Relaxed structures: F-43m CdSe(111)A on R-3 NiTiO3(0001)

4 cells of CdSe(111)A on 3 of NiTiO3(0001), with [01-1] along [10-10]; the film is strained by +0.6% and +0.6% in the plane and −0.4% along its normal. The learned potential PET-MAD placed the film on the substrate, for up to three pairs of terminations. DFT then relaxed up to 6 Å on each side of the interface, with the rest of the substrate held and the rest of the film rigid, and the same atoms of each slab alone.

The interface (28 Cd, 24 Ni, 72 O, 28 Se and 24 Ti atoms), relaxed in r2SCAN+rVV10:
176
Lattice="7.5276 4.3461 0 -7.5276 4.3461 0 0 0 56" pbc="T T F"
Ni -2.51 1.449 7.288
Ni 2.508 1.449 7.288
Ni -0.001 5.795 7.288
O -0.656 1.4 7.642
O -3.394 3.079 7.643
O 1.625 3.079 7.643
O -5.991 4.214 7.641
O -0.972 4.214 7.641
O 4.046 4.214 7.641
O -3.166 5.746 7.642
O 1.853 5.746 7.642
O -0.884 7.425 7.643
Ti -0.001 2.897 8.476
Ti 5.017 2.897 8.476
Ti 2.508 7.243 8.476
Ti 0 -0.001 8.979
Ti -2.51 4.346 8.979
Ti 2.509 4.346 8.979
O 0.718 1.51 9.848
O -1.791 5.856 9.848
O 3.227 5.856 9.848
O -1.56 2.97 9.851
O 3.458 2.97 9.851
O -4.175 4.214 9.85
O 0.843 4.214 9.85
O 5.862 4.214 9.85
O 0.949 7.316 9.851
Ni -2.51 1.449 10.811
Ni 2.508 1.449 10.811
Ni -0.001 5.796 10.811
Ni -5.019 2.898 11.336
Ni -0.001 2.898 11.336
Ni 5.018 2.898 11.336
O -0.968 1.392 12.278
O -3.231 2.812 12.278
O 1.787 2.812 12.278
O -5.838 4.488 12.278
O -0.819 4.488 12.278
O 4.199 4.488 12.278
O -3.477 5.738 12.278
O 1.541 5.738 12.278
O -0.722 7.158 12.278
Ti 0 0 13.073
Ti -2.509 4.346 13.073
Ti 2.509 4.346 13.073
Ti -2.509 1.449 13.689
Ti 2.509 1.449 13.689
Ti 0 5.795 13.689
O 0.819 1.306 14.484
O -1.788 2.983 14.484
O 3.231 2.983 14.484
O -4.05 4.403 14.484
O 0.968 4.402 14.484
O 5.986 4.402 14.484
O -1.69 5.653 14.484
O 3.329 5.652 14.484
O 0.722 7.329 14.484
Ni -5.018 2.897 15.431
Ni 0 2.897 15.431
Ni 5.018 2.897 15.431
Ni 0 0 15.884
Ni -2.509 4.346 15.884
Ni 2.509 4.346 15.884
O -0.819 1.591 16.83
O -3.477 2.841 16.83
O 1.541 2.841 16.83
O -5.74 4.26 16.83
O -0.722 4.26 16.83
O 4.297 4.26 16.83
O -3.329 5.937 16.83
O 1.69 5.937 16.83
O -0.968 7.187 16.83
Ti -2.509 1.449 17.625
Ti 2.509 1.449 17.625
Ti 0 5.795 17.625
Ti -5.018 2.897 18.242
Ti 0 2.897 18.242
Ti 5.018 2.897 18.242
O 0.968 1.505 19.037
O -1.69 2.755 19.037
O 3.329 2.755 19.037
O -4.297 4.432 19.037
O 0.722 4.432 19.037
O 5.74 4.432 19.037
O -1.541 5.851 19.037
O 3.477 5.851 19.037
O 0.819 7.101 19.037
Ni -2.492 4.344 20.009
Ni 2.501 4.362 20.01
Ni -0.011 8.677 20.01
Ni -2.51 1.449 20.338
Ni 2.508 1.449 20.455
Ni -0.001 5.795 20.458
O 1.668 3.06 21.377
O -5.997 4.264 21.378
O -0.962 4.26 21.392
O -3.205 5.716 21.375
O 1.807 5.73 21.392
O -0.85 7.394 21.392
O -0.832 1.399 21.516
O -3.308 2.927 21.513
O 4.134 4.367 21.514
Ti 0.036 2.972 22.334
Ti -2.466 7.174 22.33
Ti 2.423 7.239 22.331
Ti 0.038 0.048 22.805
Ti 2.527 4.289 22.802
Ti -2.572 4.357 22.8
Ni 5.016 5.795 22.877
O 0.821 1.518 23.53
O 3.411 2.876 23.525
O -4.237 4.299 23.524
O 0.841 4.25 23.572
O -1.765 5.838 23.571
O 0.916 7.298 23.572
O -1.567 3.018 23.671
O 5.901 4.192 23.671
O 3.185 5.83 23.671
Ni -0.005 5.795 24.335
Ni -5.016 5.794 24.537
Cd -1.318 3.338 25.98
Cd 6.022 3.803 25.98
Cd 2.751 5.909 25.974
Se 0.235 1.342 26.56
Se 3.513 3.462 26.552
Se -3.821 3.903 26.552
Se -0.022 5.798 26.671
Cd -0.048 1.422 29.173
Cd -3.782 3.645 29.171
Cd 3.691 3.643 29.17
Cd -0.043 5.8 29.433
Se -6.279 3.634 30.107
Se 1.2 3.592 30.107
Se -2.575 5.829 30.107
Se 4.974 5.801 30.067
Cd 1.204 3.628 32.742
Cd -2.56 5.801 32.742
Cd 4.967 5.801 32.742
Cd 1.204 7.974 32.742
Se 2.458 1.455 33.603
Se -1.306 3.628 33.603
Se 6.221 3.628 33.603
Se 2.458 5.801 33.603
Cd 2.458 1.455 36.255
Cd -1.306 3.628 36.255
Cd 6.222 3.628 36.255
Cd 2.458 5.801 36.255
Se -0.052 1.455 37.115
Se -3.815 3.628 37.115
Se 3.712 3.628 37.115
Se -0.052 5.801 37.115
Cd -0.051 1.455 39.767
Cd -3.815 3.628 39.767
Cd 3.713 3.628 39.767
Cd -0.051 5.801 39.767
Se 1.203 3.628 40.627
Se -2.561 5.801 40.627
Se 4.967 5.801 40.627
Se 1.203 7.974 40.627
Cd 1.204 3.628 43.279
Cd -2.56 5.801 43.279
Cd 4.967 5.801 43.279
Cd 1.204 7.974 43.279
Se 2.461 1.45 44.068
Se -1.312 3.629 44.072
Se 2.459 5.806 44.08
Se 6.22 3.626 44.28
Cd -1.512 3.65 46.691
Cd -4.957 5.624 46.688
Cd 2.557 5.979 46.704
Cd 6.207 3.614 47.002
Se -0.003 1.541 47.62
Se 3.594 3.628 47.666
Se 0.006 5.712 47.682
Se -3.811 3.632 47.872
Cd 1.184 3.604 48.684

The strained slab of F-43m CdSe(111)A alone (28 Cd and 28 Se atoms), relaxed in r2SCAN+rVV10:
56
Lattice="7.5276 4.3461 0 -7.5276 4.3461 0 0 0 35.84" pbc="T T F"
Cd -1.404 3.476 6.836
Cd 6.129 3.803 6.835
Cd 2.661 5.811 6.833
Se 0.193 1.468 6.885
Se 3.593 3.424 6.88
Se -3.94 3.854 6.885
Se -0.044 5.812 6.913
Cd -0.028 1.459 9.525
Cd 3.698 3.604 9.523
Cd -3.83 3.653 9.528
Cd -0.05 5.804 9.584
Se 1.201 3.633 10.432
Se -2.558 5.803 10.432
Se 4.963 5.802 10.398
Se 1.199 7.977 10.432
Cd 1.2 3.629 13.065
Cd -2.564 5.802 13.065
Cd 4.964 5.802 13.065
Cd 1.2 7.975 13.065
Se 2.454 1.456 13.925
Se -1.31 3.629 13.925
Se 6.218 3.629 13.925
Se 2.454 5.802 13.925
Cd 2.455 1.456 16.578
Cd -1.309 3.629 16.578
Cd 6.218 3.629 16.578
Cd 2.455 5.802 16.578
Se -0.055 1.456 17.438
Se -3.819 3.629 17.438
Se 3.709 3.629 17.438
Se -0.055 5.802 17.438
Cd -0.055 1.456 20.09
Cd -3.818 3.629 20.09
Cd 3.709 3.629 20.09
Cd -0.055 5.802 20.09
Se 1.199 3.629 20.95
Se -2.564 5.802 20.95
Se 4.963 5.802 20.95
Se 1.199 7.975 20.95
Cd 1.2 3.629 23.602
Cd -2.564 5.802 23.602
Cd 4.964 5.802 23.602
Cd 1.2 7.975 23.602
Se 2.457 1.451 24.391
Se -1.315 3.63 24.395
Se 2.455 5.807 24.402
Se 6.216 3.627 24.603
Cd -1.516 3.651 27.014
Cd -4.96 5.625 27.011
Cd 2.553 5.98 27.027
Cd 6.203 3.615 27.325
Se -0.007 1.542 27.943
Se 3.591 3.629 27.988
Se 0.002 5.713 28.005
Se -3.814 3.633 28.195
Cd 1.181 3.605 29.007

The interface (28 Cd, 24 Ni, 72 O, 28 Se and 24 Ti atoms), relaxed in r2SCAN+rVV10:
176
Lattice="7.5276 4.3461 0 -7.5276 4.3461 0 0 0 57.6" pbc="T T F"
Ni -2.51 1.449 7.158
Ni 2.508 1.449 7.158
Ni -0.001 5.795 7.158
O -0.656 1.4 7.512
O -3.394 3.079 7.513
O 1.625 3.079 7.513
O -5.991 4.214 7.511
O -0.972 4.214 7.511
O 4.046 4.214 7.511
O -3.166 5.746 7.512
O 1.853 5.746 7.512
O -0.884 7.425 7.513
Ti -0.001 2.897 8.346
Ti 5.017 2.897 8.346
Ti 2.508 7.243 8.346
Ti 0 -0.001 8.85
Ti -2.51 4.346 8.85
Ti 2.509 4.346 8.85
O 0.718 1.51 9.719
O -1.56 2.97 9.721
O 3.458 2.97 9.721
O -4.175 4.214 9.721
O 0.843 4.214 9.721
O 5.862 4.214 9.721
O -1.791 5.856 9.719
O 3.227 5.856 9.719
O 0.949 7.316 9.721
Ni -2.51 1.449 10.681
Ni 2.508 1.449 10.681
Ni -0.001 5.796 10.681
Ni -5.019 2.898 11.206
Ni -0.001 2.898 11.206
Ni 5.018 2.898 11.206
O -0.968 1.392 12.149
O -3.231 2.812 12.149
O 1.787 2.812 12.149
O -5.838 4.488 12.149
O -0.819 4.488 12.149
O 4.199 4.488 12.149
O -3.477 5.738 12.149
O 1.541 5.738 12.149
O -0.722 7.158 12.149
Ti 0 0 12.943
Ti -2.509 4.346 12.943
Ti 2.509 4.346 12.943
Ti -2.509 1.449 13.56
Ti 2.509 1.449 13.56
Ti 0 5.795 13.56
O 0.819 1.306 14.355
O -1.788 2.983 14.355
O 3.231 2.983 14.355
O -4.05 4.403 14.355
O 0.968 4.402 14.355
O 5.986 4.402 14.355
O -1.69 5.653 14.355
O 3.329 5.652 14.355
O 0.722 7.329 14.355
Ni -5.018 2.897 15.301
Ni 0 2.897 15.301
Ni 5.018 2.897 15.301
Ni 0 0 15.755
Ni -2.509 4.346 15.755
Ni 2.509 4.346 15.755
O -0.819 1.591 16.701
O -3.477 2.841 16.701
O 1.541 2.841 16.701
O -5.74 4.26 16.701
O -0.722 4.26 16.701
O 4.297 4.26 16.701
O -3.329 5.937 16.701
O 1.69 5.937 16.701
O -0.968 7.187 16.701
Ti -2.509 1.449 17.496
Ti 2.509 1.449 17.496
Ti 0 5.795 17.496
Ti -5.018 2.897 18.112
Ti 0 2.897 18.112
Ti 5.018 2.897 18.112
O 0.968 1.505 18.907
O -1.69 2.755 18.907
O 3.329 2.755 18.907
O -4.297 4.432 18.907
O 0.722 4.432 18.907
O 5.74 4.432 18.907
O -1.541 5.851 18.907
O 3.477 5.851 18.907
O 0.819 7.101 18.907
Ni -7.524 4.346 19.865
Ni -2.511 4.349 19.865
Ni 2.508 4.343 19.865
Ni -2.509 1.449 20.311
Ni 2.509 1.449 20.311
Ni 0 5.795 20.303
O -0.71 1.384 21.263
O -3.353 3.04 21.263
O 1.671 3.03 21.278
O -5.968 4.278 21.278
O -0.948 4.284 21.276
O 4.062 4.269 21.263
O -3.23 5.73 21.278
O 1.782 5.729 21.275
O -0.834 7.371 21.276
Ti -0.008 2.895 22.14
Ti 5.021 2.905 22.139
Ti 2.515 7.238 22.139
Ti -2.507 4.337 22.642
Ti 7.519 4.349 22.642
Ti 2.515 4.352 22.641
O -1.584 2.953 23.43
O 5.858 4.241 23.43
O 3.254 5.844 23.429
O 0.716 1.499 23.483
O 3.45 2.977 23.483
O -4.165 4.216 23.483
O 0.855 4.217 23.479
O -1.795 5.844 23.479
O 0.94 7.324 23.479
Ni 2.51 1.449 23.894
Ni 0 5.795 23.879
Ni -2.51 1.449 24.101
Se -2.46 1.475 26.591
Cd -0.163 1.477 28.086
Cd -3.613 3.466 28.084
Cd 3.921 3.825 28.08
Se 2.554 1.474 28.71
Cd 0.058 5.821 29.093
Se -1.216 3.64 29.293
Se 6.315 3.657 29.293
Se 2.582 5.816 29.303
Cd -4.96 5.82 31.55
Cd -1.198 3.645 31.916
Cd 2.567 5.82 31.924
Cd -1.198 7.994 31.916
Se -2.454 1.474 32.685
Se -6.218 3.647 32.685
Se 1.31 3.647 32.685
Se -2.454 5.82 32.685
Cd -2.454 1.473 35.337
Cd -6.217 3.647 35.337
Cd 1.31 3.647 35.337
Cd -2.454 5.82 35.337
Se 0.055 1.474 36.197
Se -3.709 3.647 36.197
Se 3.819 3.647 36.197
Se 0.055 5.82 36.197
Cd 0.056 1.473 38.849
Cd -3.708 3.647 38.849
Cd 3.819 3.647 38.849
Cd 0.056 5.82 38.849
Se -1.2 3.647 39.709
Se -4.963 5.82 39.709
Se 2.564 5.82 39.709
Se -1.2 7.993 39.709
Cd -1.199 3.647 42.361
Cd -4.963 5.82 42.361
Cd 2.565 5.82 42.361
Cd -1.199 7.993 42.361
Se -2.454 1.474 43.222
Se -6.218 3.647 43.222
Se 1.31 3.647 43.222
Se -2.454 5.82 43.222
Cd -2.463 1.47 45.876
Cd -6.217 3.656 45.857
Cd 1.324 3.655 45.875
Cd -2.464 5.844 45.875
Se 0.048 1.492 46.745
Se -3.698 3.657 46.746
Se 3.817 3.657 46.702
Se 0.048 5.82 46.742
Cd 0.309 1.044 49.338
Cd -4.216 3.663 49.338
Cd 0.312 6.276 49.332
Cd 3.82 3.665 49.362
Se 2.592 1.541 50.409
Se 6.271 3.657 50.414
Se 2.593 5.786 50.414

The strained slab of F-43m CdSe(111)A alone (28 Cd and 28 Se atoms), relaxed in r2SCAN+rVV10:
56
Lattice="7.5276 4.3461 0 -7.5276 4.3461 0 0 0 38.4" pbc="T T F"
Se -2.454 1.476 7.251
Cd -0.211 1.478 8.814
Cd -3.577 3.421 8.813
Cd 3.95 3.875 8.811
Se -4.968 5.822 9.418
Cd 0.064 5.827 9.871
Se -1.205 3.647 10.037
Se 6.32 3.657 10.041
Se 2.582 5.821 10.048
Cd -4.957 5.82 12.238
Cd -1.195 3.646 12.657
Cd 2.569 5.82 12.666
Cd -1.195 7.993 12.66
Se -2.452 1.474 13.413
Se -6.215 3.647 13.413
Se 1.312 3.647 13.413
Se -2.452 5.82 13.413
Cd -2.451 1.474 16.065
Cd -6.215 3.647 16.065
Cd 1.313 3.647 16.065
Cd -2.451 5.82 16.065
Se 0.058 1.474 16.925
Se -3.706 3.647 16.925
Se 3.821 3.647 16.925
Se 0.058 5.82 16.925
Cd 0.058 1.474 19.577
Cd -3.706 3.647 19.577
Cd 3.822 3.647 19.577
Cd 0.058 5.82 19.577
Se -1.197 3.647 20.438
Se -4.961 5.82 20.438
Se 2.567 5.82 20.438
Se -1.197 7.993 20.438
Cd -1.196 3.647 23.09
Cd -4.96 5.82 23.09
Cd 2.567 5.82 23.09
Cd -1.197 7.993 23.09
Se -2.452 1.474 23.95
Se -6.215 3.647 23.95
Se 1.312 3.647 23.95
Se -2.452 5.82 23.95
Cd -2.46 1.47 26.604
Cd -6.214 3.656 26.586
Cd 1.327 3.656 26.603
Cd -2.461 5.845 26.604
Se 3.82 3.658 27.43
Se 0.051 1.492 27.474
Se -3.696 3.658 27.474
Se 0.051 5.82 27.471
Cd 0.312 1.044 30.066
Cd -4.213 3.663 30.067
Cd 3.823 3.665 30.09
Cd 0.314 6.276 30.06
Se 2.595 1.541 31.137
Se 6.273 3.657 31.142
Se 2.595 5.786 31.142
